Relaxed structures: amorphous Sb41As20Te39

A learned potential made each cell by melting and quenching, and DFT then relaxed it at 0 K.

A cell of the glass, with its volume free (As20Sb40Te38), relaxed in r2SCAN+rVV10:
98
Lattice="14.6005 0 0 0 14.6005 0 0 0 14.6005" pbc="T T T"
Te 0.612 11.344 0.149
Sb 7.589 12.267 0.393
Sb 3.713 5.709 0.851
Sb 11.613 10.077 0.92
Sb 11.537 0.829 1.126
Sb 11.433 5.759 1.096
Sb 7.527 7.741 1.123
As 4.586 9.757 1.109
As 4.574 1.264 1.226
Te 1.234 7.052 1.342
Te 0.736 2.272 1.456
As 1.787 13.255 1.507
As 9.05 0.216 2.148
As 5.045 7.69 2.302
Te 12.768 13.34 2.535
Te 9.378 10.449 2.723
As 11.897 2.986 2.775
Sb 9.187 2.803 3.047
Te 5.997 3.801 2.956
Te 8.849 6.172 3.125
Te 12.716 8.143 3.071
Sb 3.08 11.704 3.262
Te 2.452 4.295 3.806
Sb 2.426 8.354 3.919
Sb 10.282 13.203 3.934
Te 0.464 10.786 4.063
As 14.595 5.359 4.211
Sb 4.716 1.88 4.551
Sb 10.306 8.317 4.556
Te 6.952 14.535 4.597
Sb 0.375 0.436 4.68
As 12.65 2.028 4.87
Te 6.866 9.443 4.906
As 3.642 6.207 5.186
Te 3.037 13.551 5.425
Sb 6.281 5.59 5.55
As 0.556 7.255 5.716
Sb 8.511 2.492 5.896
As 11.427 5.894 5.885
Sb 10.731 0.726 6.273
Sb 13.488 4.091 6.347
Te 3.808 9.818 6.288
Te 12.262 10.043 6.532
Te 1.604 2.177 6.607
Sb 1.382 11.485 6.782
Te 5.256 3.349 6.94
As 6.428 13.03 6.899
Te 13.695 13.695 6.89
Te 8.945 12.071 6.968
As 2.165 6.001 7.142
Te 9.462 4.923 7.324
Sb 7.732 9.106 7.515
Sb 12.843 7.519 7.646
As 5.844 7.105 7.912
Sb 3.227 8.088 8.511
Te 6.699 0.325 8.681
Sb 0.712 0.73 8.89
Te 11.265 1.499 9.038
Te 5.875 10.685 9.038
Sb 12.146 11.655 9.194
Te 2.737 13.256 9.153
Te 0.564 9.655 9.299
Te 10.59 7.651 9.535
Sb 9.555 13.234 9.519
Te 2.945 3.032 9.735
Te 6.413 5.401 9.787
Sb 8.895 2.66 10.304
As 0.744 6.219 10.282
Te 13.763 3.362 10.379
Sb 4.38 0.734 10.831
Te 7.919 11.204 10.865
As 1.943 8.177 11.096
Sb 11.032 9.875 11.233
Te 13.356 13.56 11.249
As 1.366 4.238 11.627
Sb 8.202 6.624 11.644
Sb 1.311 12.342 11.615
As 10.082 4.634 11.734
Sb 13.024 6.431 11.706
Te 9.379 0.546 12.234
Te 4.135 10.986 12.247
Te 5.602 2.952 12.434
Te 13.55 9.124 12.564
As 2.163 0.237 12.662
Sb 12.539 2.632 12.818
Te 4.18 6.727 12.833
Sb 6.783 14.067 12.863
Sb 6.395 9.898 13.702
Te 10.155 12.14 13.833
Sb 14.214 0.511 13.923
Sb 7.019 5.435 14.04
Sb 2.575 9.138 13.968
Sb 13.831 4.942 14.088
Te 10.344 7.847 14.082
Sb 9.564 3.924 14.284
Sb 2.945 2.742 14.356
As 6.641 1.622 14.486
Sb 3.814 13.655 14.458

A cell of the glass, with its volume free (As20Sb42Te40), relaxed in r2SCAN+rVV10:
102
Lattice="14.904 0 0 0 14.904 0 0 0 14.904" pbc="T T T"
As 12.038 1.141 0.1
As 9.685 12.704 0.605
As 7.17 13.079 0.57
Te 2.039 9.259 0.946
Te 6.046 10.78 0.888
As 11.134 8.508 0.96
As 8.459 9.36 1.143
Sb 2.507 0.639 1.186
Sb 6.842 3.247 1.269
Sb 12.618 3.342 1.586
Sb 10.011 0.299 1.674
Sb 2.014 3.501 1.749
Te 7.276 7.07 1.654
Sb 12.005 10.864 1.8
Sb 13.408 6.891 2.146
Sb 14.038 14.169 2.124
Sb 3.229 7.266 2.556
Sb 14.624 9.514 2.629
Te 5.437 1.374 2.81
Sb 9.618 6.089 2.973
Te 1.249 12.448 2.993
Sb 7.188 14.044 3.151
Te 14.826 1.723 3.31
Te 8.941 3.347 3.259
As 0.91 6.142 3.446
Te 8.908 10.659 3.472
Te 11.776 13.94 3.773
Te 5.089 12.343 3.976
Sb 5.02 4.958 4.525
As 3.238 8.916 4.653
As 10.636 9.138 4.78
Sb 0.687 8.269 5.103
Te 6.63 8.731 5.126
Te 11.611 3.772 5.167
Te 3.121 3.003 5.373
As 4.168 14.347 5.395
Sb 1.518 13.644 5.578
Sb 0.532 4.235 5.706
Sb 8.959 7.159 5.673
Sb 7.506 4.099 6.089
Te 13.408 11.635 6.215
Sb 4.467 7.167 6.339
Te 6.839 1.323 6.395
As 12.983 0.776 6.485
Te 8.683 12.655 6.519
Te 12.444 6.767 6.798
Te 2.474 11.375 7.04
Sb 10.567 10.561 7.095
As 10.667 1.02 7.314
As 10.376 3.441 7.423
Te 1.569 6.137 7.547
Sb 6.547 10.719 7.82
Sb 4.444 13.306 7.847
Te 14.482 2.492 7.93
As 14.574 9.948 7.94
As 13.462 13.669 7.969
Sb 4.293 2.48 8.296
Te 2.363 0.272 8.505
Te 6.34 5.072 8.569
Te 8.534 8.809 8.63
Sb 7.614 14.597 8.67
Sb 12.297 4.744 9.032
Sb 12.416 8.611 8.962
As 11.417 12.877 9.138
Te 4.334 9.136 9.24
Sb 2.035 4.074 9.524
Sb 10.556 0.406 9.948
Sb 0.331 11.746 9.875
Sb 8.291 3.937 10.33
Te 10.148 6.113 10.402
Te 14.204 6.892 10.444
Te 7.012 12.076 10.432
Te 5.846 1.331 10.602
Te 13.399 0.791 10.669
As 12.711 11.556 10.844
As 3.789 5.527 10.901
Sb 9.327 10.52 10.938
Sb 6.204 7.472 11.26
Te 1.121 9.575 11.646
Te 13.142 3.363 11.692
Sb 3.836 10.445 11.73
Sb 3.446 14.505 11.761
Te 1.906 2.014 12.013
Sb 4.63 3.511 12.525
Te 7.185 5.038 12.736
Te 8.288 8.746 12.834
Sb 12.575 6.464 12.932
Sb 2.461 6.766 12.869
Te 9.934 13.158 12.944
Sb 12.898 13.045 13.019
Sb 10.509 2.543 13.244
Te 1.238 12.995 13.202
As 4.603 8.346 13.272
As 11.565 8.97 13.491
Sb 0.442 0.648 14.091
Te 4.637 0.242 14.271
Sb 13.624 10.501 14.264
Te 8.024 1.395 14.393
Sb 14.843 3.914 14.715
As 14.649 6.592 14.722
Te 10.611 4.894 14.833
Te 3.84 5.122 14.885

A cell of the glass, with its volume free (As20Sb40Te38), relaxed in r2SCAN+rVV10:
98
Lattice="14.7609 0 0 0 14.7609 0 0 0 14.7609" pbc="T T T"
Te 3.609 8.506 0.122
As 11.471 5.03 0.291
Sb 5.292 13.256 0.397
Sb 3.408 2.957 0.476
Te 2.485 0.288 0.649
Sb 13.031 2.804 0.724
Sb 7.599 5.662 1.12
As 0.226 6.243 1.123
As 0.252 8.713 1.133
Sb 12.306 8.767 1.255
Sb 8.011 13.903 1.4
Sb 6.782 9.438 1.558
Te 9.664 3.799 1.826
Te 9.145 7.884 2.008
Te 3.813 11.323 2.036
Sb 11.251 13.328 1.951
Te 5.69 2.692 2.11
As 12.679 6.199 2.112
Te 13.981 12.509 2.086
Sb 0.254 0.687 2.529
Sb 3.981 6.807 2.532
As 7.882 11.522 2.885
Te 1.74 3.241 3.361
As 0.799 9.259 3.505
Te 10.332 11.047 3.629
As 5.78 8.366 3.846
Te 8.013 0.429 3.959
Te 12.11 0.613 4.179
Sb 4.661 4.223 4.249
Sb 5.38 14.201 4.155
As 2.195 7.434 4.408
As 4.488 10.37 4.42
Sb 0.25 5.553 4.502
Te 7.283 5.374 4.655
Sb 1.597 14.087 4.706
As 6.444 11.83 4.888
Te 13.542 8.287 4.975
Sb 11.096 3.863 5.187
Te 10.561 6.569 5.936
Te 13.718 11.704 5.951
Sb 1.873 1.897 6.068
Sb 8.389 3.333 6.314
Sb 10.017 12.969 6.32
Sb 13.85 14.484 6.273
Te 8.529 9.2 6.408
As 4.498 2.381 6.479
As 4.988 14.697 6.74
As 1.021 4.712 7.044
Te 3.552 5.559 6.968
As 11.51 10.874 7.116
Te 12.89 3.147 7.285
Sb 6.651 7.307 7.346
Te 2.873 9.267 7.623
Sb 7.692 11.679 7.625
Sb 0.01 8.771 7.679
Sb 2.799 12.853 7.975
Te 7.184 0.226 8.132
Sb 8.868 5.567 8.127
Te 11.048 14.46 8.552
Sb 12.48 5.692 8.656
Te 1.62 0.511 8.811
As 0.334 6.321 8.786
Sb 4.583 2.01 9.321
Sb 11.842 11.93 9.565
Sb 4.059 5.899 9.795
Te 6.372 4.268 9.893
Te 0.701 11.82 9.852
Te 12.402 8.621 9.979
Te 4.881 12.43 9.96
Te 6.4 8.29 10.089
Sb 9.297 8.541 10.291
Sb 2.02 9.303 10.302
Te 9.095 11.408 10.256
Te 2.627 3.63 10.74
Te 9.009 1.997 10.771
Sb 13.665 2.44 10.973
Te 11.943 4.596 11.263
Sb 4.393 10.339 11.81
As 1.568 13.469 11.783
Te 4.731 0.447 11.948
Sb 7.575 14.592 11.926
Sb 12.198 0.148 12.012
Sb 13.903 9.027 12.32
Te 8.089 6.035 13.086
Sb 0.107 6.169 13.128
Sb 5.474 2.882 13.189
Te 2.974 6.379 13.151
Sb 9.404 8.572 13.257
As 14.401 14.018 13.274
Sb 9.562 2.814 13.473
Te 0.239 2.881 13.473
Te 2.37 11.574 13.458
As 11.95 7.688 13.599
Te 6.912 11.567 13.65
Te 10.764 11.894 14.008
Sb 13.545 11.579 14.079
As 7.469 1.304 14.214
As 11.371 0.986 14.416

A cell of the glass, with its volume free (As20Sb42Te40), relaxed in r2SCAN+rVV10:
102
Lattice="15.0724 0 0 0 15.0724 0 0 0 15.0724" pbc="T T T"
Te 3.491 9.21 0.5
Sb 9.238 5.51 0.594
Te 4.301 5.01 0.819
Sb 13.031 3.115 0.857
Sb 1.464 5.88 1.063
Sb 7.34 14.33 1.204
Sb 5.028 2.256 1.404
Te 14.77 0.893 1.459
Sb 6.054 8.526 1.545
Te 10.105 1.598 1.6
Te 9.544 8.164 1.552
As 5.25 12.608 1.674
Sb 9.581 12.559 1.817
Te 13.807 7.508 1.977
Sb 2.975 13.888 2.362
Sb 13.452 13.687 2.538
Sb 9.817 4.042 3.066
Sb 0.826 9.216 3.189
Te 1.262 4.217 3.313
Te 7.053 4.253 3.43
Sb 13.495 4.562 3.458
As 12.248 10.448 3.544
Sb 5.472 10.591 3.499
Sb 10.837 14.62 3.522
Sb 11.515 7.863 3.804
Te 7.213 0.119 4.132
As 7.941 11.513 4.095
Sb 4.151 0.709 4.304
Sb 3.791 6.301 4.397
Te 2.212 11.989 4.467
Te 1.202 0.991 4.842
As 14.21 10.185 5.018
Sb 14.971 13.559 5.112
Te 12.824 2.325 5.185
As 2.09 8.107 5.324
Te 6.05 7.895 5.403
As 10.993 11.498 5.405
Te 9.102 9.642 5.548
As 7.329 13.195 5.83
Sb 6.974 5.212 6.225
Te 13.294 8.124 6.398
Sb 9.579 2.877 6.458
Sb 0.691 6.115 6.535
As 9.555 5.645 6.56
Te 3.412 4.783 6.716
Te 4.498 14.406 6.766
Sb 9.505 14.635 6.875
Te 6.905 2.191 7.285
Te 4.938 10.991 7.406
Te 12.332 14.17 7.382
Sb 12.963 3.938 7.515
Sb 2.593 1.227 7.686
Sb 12.511 11.342 7.676
Sb 2.721 8.758 8.433
Sb 6.668 8.858 8.374
As 0.015 2.815 8.636
Te 1.195 14.01 8.583
Te 10.918 2.569 8.928
Te 8.474 6.02 8.932
As 0.641 7.14 9.017
As 10.26 10.8 9.046
As 4.754 7.222 9.367
Te 8.452 13.985 9.398
Sb 11.282 8.339 9.515
Sb 14.158 0.486 9.746
Sb 6.163 3.583 9.681
Sb 4.72 11.974 10.025
Te 3.872 1.913 10.25
Sb 2.142 5.257 10.159
As 13.571 9.418 10.5
As 12.898 5.678 10.706
As 10.743 13.998 10.669
Te 2.518 10.228 10.878
Te 6.92 10.453 10.866
Sb 14.871 3.865 11.096
As 13.93 12.977 11.318
As 10.5 11.623 11.38
Te 8.022 2.397 11.459
Sb 1.486 13.052 11.818
Sb 4.9 8.212 11.888
Te 9.857 7.945 11.961
Te 0.88 0.871 12.132
Sb 10.886 4.639 12.247
As 12.776 10.989 12.21
Te 13.977 7.477 12.29
Te 12.194 2.029 12.618
Te 6.858 6.189 12.578
Te 2.592 6.564 12.624
Sb 5.79 0.846 12.821
Sb 9.909 0.164 12.94
Sb 4.923 4.277 13.196
Te 7.239 13.469 13.377
Sb 14.062 14.354 13.788
Sb 11.718 8.226 14.123
Sb 4.844 11.482 14.323
Te 0.245 4.054 14.431
As 6.847 2.652 14.494
Te 11.193 13.171 14.486
As 11.722 5.572 14.638
Te 0.933 12.376 14.587
Te 7.323 10.194 14.74
Te 3.449 0.653 14.816

A cell of the glass, with its volume free (As20Sb40Te38), relaxed in r2SCAN+rVV10:
98
Lattice="14.7716 0 0 0 14.7716 0 0 0 14.7716" pbc="T T T"
Sb 13.674 1.678 0.181
Te 13.519 7.867 0.206
Te 2.912 7.846 0.27
Te 9.274 11.943 0.391
Sb 3.984 10.804 0.467
Te 5.259 13.464 0.48
As 11.064 1.136 0.775
Sb 8.143 4.842 0.8
Sb 1.139 13.734 1.68
Te 9.431 7.365 1.823
Sb 4.513 2.171 1.998
Te 10.18 3.262 2.094
Te 1.216 4.696 2.154
Sb 6.104 9.94 2.249
Sb 4.886 7.26 2.262
Sb 0.68 9.108 2.272
Sb 12.109 6.606 2.379
As 2.22 11.354 2.42
Sb 13.494 3.316 2.515
As 11.965 14.533 2.649
Te 13.116 10.739 2.757
Te 7.034 1.329 2.971
Te 2.978 0.259 3.455
As 4.475 4.105 3.93
As 9.931 14.125 3.944
As 13.655 1.058 3.989
As 12.097 8.74 4.066
Te 8.981 10.566 4.121
Te 3.222 8.049 4.454
Sb 4.367 10.692 4.518
Te 8.624 4.846 4.769
Sb 6.839 7.001 4.928
Sb 6.525 2.941 5.229
As 9.744 1.437 5.259
Sb 11.167 12.169 5.346
Te 2.666 2.926 5.468
Te 13.937 5.484 5.451
Te 5.739 13.889 5.536
Sb 14.262 8.313 5.581
Te 1.074 13.011 5.812
Sb 12.274 2.027 6.057
Sb 8.639 8.846 6.269
As 12.434 14.32 6.93
Te 6.191 10.227 6.981
Sb 3.051 5.105 7.241
Sb 3.62 12.679 7.191
Sb 11.871 5.774 7.39
As 8.92 0.84 7.52
Sb 5.884 5.971 7.451
Te 12.194 8.641 7.601
Te 9.686 11.927 7.722
As 6.989 13.974 7.895
As 3.336 0.432 8.049
Te 0.363 2.26 8.006
Sb 4.249 8.317 7.982
Sb 14.77 14.169 8.175
Sb 8.938 3.399 8.513
Te 0.977 6.963 8.656
As 5.612 1.073 8.778
Te 1.642 10.816 8.916
Sb 10.792 14.318 9.028
Te 8.705 6.771 9.257
Sb 13.719 5.014 9.507
Te 3.799 4.066 9.771
Te 11.232 2.69 9.974
Te 5.599 12.086 9.987
Sb 14.167 9.133 10.13
As 12.795 11.56 10.308
As 2.539 14.547 10.268
As 4.702 8.222 10.624
As 7.361 3.037 10.697
As 10.249 8.341 10.71
Sb 1.252 2.049 10.812
Te 9.031 10.817 10.839
Sb 5.175 14.663 11.145
Sb 2.792 6.372 11.253
Sb 3.219 10.43 11.253
Te 8.351 14.302 11.346
Te 13.637 0.403 11.446
Sb 7.159 5.636 11.433
Te 12.629 6.825 11.408
Sb 14.746 12.561 11.847
As 11.339 10.986 12.18
Sb 9.242 2.03 12.303
As 4.899 2.629 12.631
Te 0.902 9.138 12.562
Sb 9.511 5.301 13.063
Sb 7.312 11.46 13.143
Sb 11.008 13.338 13.417
Te 4.42 5.112 13.5
Te 13.016 4.021 13.574
Sb 9.777 8.112 13.575
Te 6.987 8.662 13.753
Te 2.593 1.874 13.898
Sb 2.774 13.815 14.012
Te 6.908 2.052 14.283
Sb 0.51 5.643 14.343
Te 13.508 12.181 14.374

A cell of the glass, with its volume free (As20Sb42Te40), relaxed in r2SCAN+rVV10:
102
Lattice="14.934 0 0 0 14.934 0 0 0 14.934" pbc="T T T"
As 3.71 4.229 0.033
Sb 7.618 13.252 0.286
Te 2.491 8.828 0.409
Sb 0.275 10.662 0.519
As 10.781 10.856 0.598
Te 4.661 12.121 0.75
As 11.323 8.461 0.961
Te 13.831 0.432 1.094
Sb 5.937 2.058 1.36
Sb 12.54 2.948 1.371
As 12.549 11.933 1.913
Te 3.115 1.302 2.027
Te 7.064 5.482 2.102
Te 9.762 2.547 2.187
Sb 6.791 8.362 2.293
Te 8.753 11.034 2.356
As 7.142 14.814 2.473
Sb 13.496 8.349 2.558
Te 1.317 12.222 2.69
Te 1.706 5.645 2.984
Sb 4.746 13.729 3.041
Sb 11.237 13.989 3.005
Sb 9.88 5.285 3.055
Sb 1.984 8.409 3.238
Sb 0.214 0.262 3.63
As 12.424 10.418 3.817
Te 4.683 8.594 4.271
As 3.316 2.53 4.412
Te 5.961 2.619 4.43
Te 14.131 2.903 4.363
As 9.251 12.75 4.365
Sb 5.256 5.539 4.48
Te 8.58 8.339 4.5
Te 12.585 6.696 4.678
Sb 14.587 11.366 5.047
Te 6.315 12.069 5.098
Sb 13.089 13.882 5.285
Te 9.053 4.244 5.542
Sb 0.312 5.716 5.574
Te 8.989 0.489 5.834
Te 2.785 0.663 6.197
Sb 12.219 1.902 6.191
Sb 7.421 6.419 6.298
Te 1.208 8.327 6.491
Te 3.839 11.773 6.484
As 10.313 11.574 6.567
Sb 6.38 14.556 6.6
Te 3.169 4.986 6.79
As 12.71 10.743 7.428
Sb 11.607 4.412 7.712
Te 6.378 2.925 7.849
Sb 8.054 10.542 7.781
Sb 10.309 13.952 7.911
Sb 3.567 2.426 8.31
As 14.662 13.914 8.274
Te 5.309 8.263 8.363
As 13.311 1.022 8.474
Te 10.274 7.599 8.462
Te 14.263 4.986 8.732
Sb 2.636 7.121 8.67
As 0.291 2.528 8.849
Sb 7.618 13.197 8.873
Te 12.805 8.566 8.991
Sb 4.794 10.984 9.053
As 12.813 12.472 9.158
Te 1.985 10.881 9.548
Te 10.757 3.045 10.099
Te 4.627 14.931 10.248
Sb 9.248 9.856 10.319
Sb 6.156 3.64 10.569
Sb 1.187 14.517 10.591
Sb 8.534 5.207 10.778
As 13.969 11.193 10.936
Sb 7.234 0.892 10.961
Sb 7.247 7.948 11.234
Sb 12.32 0.814 11.275
As 0.16 2.029 11.281
Sb 2.226 3.969 11.386
Te 0.264 7.567 11.354
Te 4.245 6.52 11.659
Te 10.172 13.914 11.924
Sb 2.18 9.695 12.125
Te 7.567 11.821 12.055
As 11.285 6.572 12.306
As 14.524 13.169 12.315
Sb 13.073 4.575 12.352
Te 5.381 9.963 12.399
Te 11.999 10.758 12.675
Sb 4.284 13.663 13.025
As 3.893 2.658 13.089
Sb 7.855 4.185 13.407
Sb 1.809 5.897 13.512
As 1.448 11.992 13.452
Te 11.376 2.615 13.619
Sb 6.417 0.498 13.718
Sb 12.96 8.23 13.675
Te 2.312 0.638 13.821
Te 8.425 8.329 13.96
Sb 5.578 5.945 14.148
Sb 9.853 5.968 14.484
Te 10.253 14.434 14.794
Te 14.217 5.255 14.897
